Relaxed structures: P-3m1 Co2AlSi2(11-20) on P63/mmc InGaO3(10-12)

3 cells of Co2AlSi2(11-20) on 2 of InGaO3(10-12), with [1-100] along [1-210]; the film is strained by −1.2% and −3.0% in the plane and +1.4% along its normal. The learned potential PET-MAD placed the film on the substrate, for up to three pairs of terminations. DFT then relaxed up to 6 Å on each side of the interface, with the rest of the substrate held and the rest of the film rigid, and the same atoms of each slab alone.

The interface (18 Al, 36 Co, 28 Ga, 28 In, 84 O and 36 Si atoms), relaxed in r2SCAN+rVV10:
230
Lattice="6.643 0 0 0 13.3323 0 0 0 43.2" pbc="T T F"
O 1.644 6.358 6.92
O 4.965 6.358 6.92
O 1.664 2.352 7.205
O 4.986 2.352 7.205
O 3.318 10.963 7.691
O 6.639 10.963 7.691
Ga 0.003 2.117 7.865
Ga 3.325 2.117 7.865
In 3.307 5.934 7.963
In 6.628 5.934 7.963
In 1.659 12.188 8.344
In 4.98 12.188 8.344
O -0.001 0.28 8.518
O 3.321 0.28 8.518
Ga 0 9.484 8.812
Ga 3.322 9.484 8.812
O 3.319 7.758 9.386
O 6.641 7.758 9.386
O 0.001 3.117 9.506
O 3.323 3.117 9.506
O 1.665 5.364 9.483
O 4.987 5.364 9.483
O 1.662 10.02 9.569
O 4.983 10.02 9.569
Ga 1.662 3.62 10.305
Ga 4.984 3.62 10.305
O 1.662 12.451 10.493
O 4.983 12.451 10.493
In 0.001 0.505 10.786
In 3.322 0.505 10.786
In 1.659 7.049 10.756
In 4.981 7.049 10.756
O 1.663 1.823 11.195
O 4.984 1.823 11.195
Ga 1.661 10.677 11.347
Ga 4.983 10.677 11.347
O 1.661 8.874 12.042
O 4.982 8.874 12.042
O 1.66 4.423 12.083
O 4.982 4.423 12.083
O 0 6.609 12.078
O 3.321 6.609 12.078
O 0.001 11.049 12.141
O 3.322 11.049 12.141
O 0 0.339 12.972
O 3.322 0.339 12.972
Ga 0 4.827 12.95
Ga 3.322 4.827 12.95
In 1.661 1.701 13.383
In 4.982 1.701 13.383
In 0 8.367 13.383
In 3.322 8.367 13.383
O 0 3.063 13.794
O 3.322 3.063 13.794
Ga 0 11.907 13.815
Ga 3.322 11.907 13.815
O 0 5.655 14.68
O 3.322 5.655 14.68
O 1.661 7.832 14.702
O 4.982 7.832 14.702
O 0 10.143 14.659
O 3.322 10.143 14.659
O 1.661 12.321 14.68
O 4.982 12.321 14.68
Ga 1.661 6.069 15.545
Ga 4.982 6.069 15.545
O 1.661 1.58 15.567
O 4.982 1.58 15.567
In 0 2.942 15.978
In 3.322 2.942 15.978
In 1.661 9.608 15.978
In 4.982 9.608 15.978
O 1.661 4.305 16.389
O 4.982 4.305 16.389
Ga 1.661 13.148 16.41
Ga 4.982 13.148 16.41
O 0 0.23 17.275
O 3.322 0.23 17.275
O 1.661 6.896 17.275
O 4.982 6.896 17.275
O 0 9.074 17.297
O 3.322 9.074 17.297
O 1.661 11.385 17.254
O 4.982 11.385 17.254
Ga 0 7.31 18.14
Ga 3.322 7.31 18.14
O 0 2.821 18.162
O 3.322 2.821 18.162
In 1.661 4.184 18.573
In 4.982 4.184 18.573
In 0 10.85 18.573
In 3.322 10.85 18.573
Ga 0 1.057 19.005
Ga 3.322 1.057 19.005
O 0 5.546 18.984
O 3.322 5.546 18.984
O 1.674 1.473 19.847
O 4.972 1.472 19.851
O 3.319 8.143 19.866
O 6.637 8.091 19.892
O 1.648 10.321 19.905
O 4.988 10.322 19.862
O 3.344 12.619 19.873
O 6.634 12.63 19.882
Ga 1.666 8.575 20.743
Ga 4.978 8.576 20.738
O 1.66 4.094 20.79
O 4.981 4.109 20.771
In 6.615 5.586 21.091
In 3.309 5.471 21.163
In 4.994 12.037 21.235
In 1.667 12.103 21.165
Ga 4.944 2.277 21.542
Ga 1.744 2.3 21.552
O 1.662 6.832 21.603
O 4.928 6.848 21.65
O 6.638 2.55 22.265
O 1.756 0.542 22.409
O 5.053 9.526 22.371
O 4.986 0.502 22.504
O 3.383 2.675 22.503
O 1.673 9.332 22.498
O 3.272 11.563 22.523
O 0.048 11.65 22.598
O 3.23 5.325 23.344
O 6.63 5.45 23.261
Ga 3.429 9.848 23.337
Ga 0.06 9.906 23.346
Ga 0.086 3.693 23.695
In 3.319 0.017 23.82
In 0.121 0.228 23.765
In 1.592 6.924 23.789
In 4.862 6.675 23.87
Ga 3.298 3.647 24.182
O 3.33 8.13 24.174
O 6.376 8.182 24.242
O 1.506 2.786 24.389
O 5.296 3.461 24.787
O 4.228 10.642 24.939
O 0.796 10.404 25.081
Al 6.063 8.38 26.052
Co 3.694 12.288 26.071
Co 1.443 0.266 26.23
Si 1.582 2.48 26.164
Co 3.787 7.726 26.228
Al 5.965 4.151 26.327
Si 1.501 11.371 26.287
Al 5.877 13.004 26.271
Co 1.625 9.116 26.433
Si 3.722 10.011 26.426
Si 3.596 1.132 26.538
Co 3.704 3.308 26.453
Co 1.553 4.721 26.463
Si 1.583 6.869 26.514
Si 3.689 5.567 26.57
Co 4.942 9.153 28.115
Si 0.44 1.077 28.232
Co 0.391 12.155 28.204
Al 2.612 12.822 28.229
Co 4.812 0.22 28.27
Si 4.862 2.427 28.333
Co 0.392 3.252 28.262
Co 4.86 4.701 28.316
Si 4.886 6.905 28.319
Co 0.429 7.723 28.267
Al 2.707 8.41 28.321
Si 0.511 9.976 28.302
Si 4.859 11.322 28.292
Al 2.62 3.905 28.359
Si 0.446 5.527 28.361
Co 1.534 0.223 30.221
Co 3.77 7.735 30.249
Al 5.971 8.448 30.236
Co 1.546 9.126 30.25
Co 3.74 12.149 30.225
Al 5.963 12.875 30.24
Si 3.749 1.078 30.262
Si 1.506 2.409 30.263
Co 3.752 3.267 30.28
Al 5.97 3.963 30.262
Co 1.536 4.681 30.275
Si 3.769 5.538 30.28
Si 1.531 6.873 30.267
Si 3.767 9.979 30.276
Si 1.517 11.313 30.264
Co 4.866 0.241 32.216
Si 0.451 1.081 32.242
Si 4.838 2.426 32.244
Co 0.426 3.266 32.218
Al 2.645 3.978 32.221
Co 4.866 4.685 32.216
Si 0.451 5.525 32.242
Si 4.838 6.87 32.244
Co 0.426 7.71 32.218
Al 2.645 8.422 32.221
Co 4.866 9.129 32.216
Si 0.451 9.969 32.242
Si 4.838 11.314 32.244
Co 0.426 12.154 32.218
Al 2.645 12.866 32.221
Co 1.559 0.248 34.166
Si 3.756 1.07 34.243
Si 1.53 2.44 34.243
Co 3.731 3.262 34.166
Al 5.966 3.979 34.172
Co 1.559 4.692 34.166
Si 3.756 5.514 34.243
Si 1.53 6.884 34.243
Co 3.731 7.707 34.166
Al 5.966 8.423 34.172
Co 1.559 9.136 34.166
Si 3.756 9.958 34.243
Si 1.53 11.329 34.243
Co 3.731 12.151 34.166
Al 5.966 12.867 34.172
Co 4.874 0.202 36.108
Si 0.395 1.109 36.111
Si 4.896 2.407 36.11
Co 0.42 3.312 36.107
Co 4.874 4.646 36.108
Si 0.395 5.553 36.111
Si 4.896 6.851 36.11
Co 0.42 7.756 36.107
Co 4.874 9.09 36.108
Si 0.395 9.997 36.111
Si 4.896 11.295 36.11
Co 0.42 12.2 36.107
Al 2.644 3.977 36.311
Al 2.644 8.421 36.311
Al 2.644 12.866 36.311

The strained slab of P-3m1 Co2AlSi2(11-20) alone (18 Al, 36 Co and 36 Si atoms), relaxed in r2SCAN+rVV10:
90
Lattice="6.643 0 0 0 13.3323 0 0 0 24" pbc="T T F"
Al 5.965 3.998 6.928
Al 5.965 8.442 6.928
Al 5.965 12.886 6.928
Co 1.555 0.22 7.12
Si 3.725 1.129 7.114
Si 1.562 2.423 7.114
Co 3.732 3.333 7.119
Co 1.555 4.664 7.119
Si 3.724 5.574 7.114
Si 1.562 6.867 7.114
Co 3.732 7.777 7.119
Co 1.554 9.108 7.119
Si 3.724 10.018 7.115
Si 1.563 11.311 7.115
Co 3.732 12.221 7.119
Si 0.438 1.095 8.996
Si 4.848 2.457 8.997
Si 0.438 5.539 8.996
Si 4.848 6.901 8.997
Si 0.438 9.983 8.996
Si 4.848 11.345 8.997
Co 4.886 0.266 9.066
Co 0.401 3.285 9.066
Al 2.643 3.998 9.061
Co 4.886 4.71 9.066
Co 0.401 7.729 9.066
Al 2.643 8.442 9.061
Co 4.886 9.155 9.066
Co 0.401 12.173 9.066
Al 2.643 12.886 9.061
Co 1.54 0.257 11.015
Si 3.77 1.112 11.006
Si 1.516 2.439 11.005
Co 3.747 3.294 11.014
Al 5.965 3.997 11.019
Co 1.54 4.701 11.015
Si 3.77 5.556 11.006
Si 1.516 6.883 11.005
Co 3.747 7.738 11.014
Al 5.965 8.441 11.019
Co 1.54 9.145 11.015
Si 3.77 10 11.006
Si 1.516 11.327 11.005
Co 3.747 12.182 11.014
Al 5.965 12.886 11.019
Co 4.864 0.262 12.973
Si 0.449 1.102 12.998
Si 4.836 2.447 13
Co 0.424 3.287 12.974
Al 2.643 3.999 12.978
Co 4.864 4.706 12.973
Si 0.449 5.546 12.998
Si 4.836 6.891 13
Co 0.424 7.731 12.974
Al 2.643 8.443 12.978
Co 4.864 9.15 12.973
Si 0.449 9.99 12.998
Si 4.836 11.335 13
Co 0.424 12.175 12.974
Al 2.643 12.887 12.978
Co 1.557 0.269 14.922
Co 3.728 3.283 14.922
Al 5.964 4 14.928
Co 1.557 4.713 14.922
Co 3.728 7.727 14.922
Al 5.964 8.444 14.928
Co 1.557 9.157 14.922
Co 3.728 12.171 14.922
Al 5.964 12.888 14.928
Si 3.754 1.091 15
Si 1.528 2.461 15
Si 3.754 5.535 15
Si 1.528 6.905 15
Si 3.754 9.979 15
Si 1.528 11.349 15
Co 4.871 0.223 16.864
Si 0.393 1.13 16.868
Si 4.893 2.428 16.867
Co 0.417 3.333 16.863
Co 4.871 4.667 16.864
Si 0.393 5.574 16.868
Si 4.893 6.872 16.867
Co 0.417 7.777 16.863
Co 4.871 9.111 16.864
Si 0.393 10.018 16.868
Si 4.893 11.316 16.867
Co 0.417 12.221 16.863
Al 2.642 3.998 17.068
Al 2.642 8.442 17.068
Al 2.642 12.886 17.068
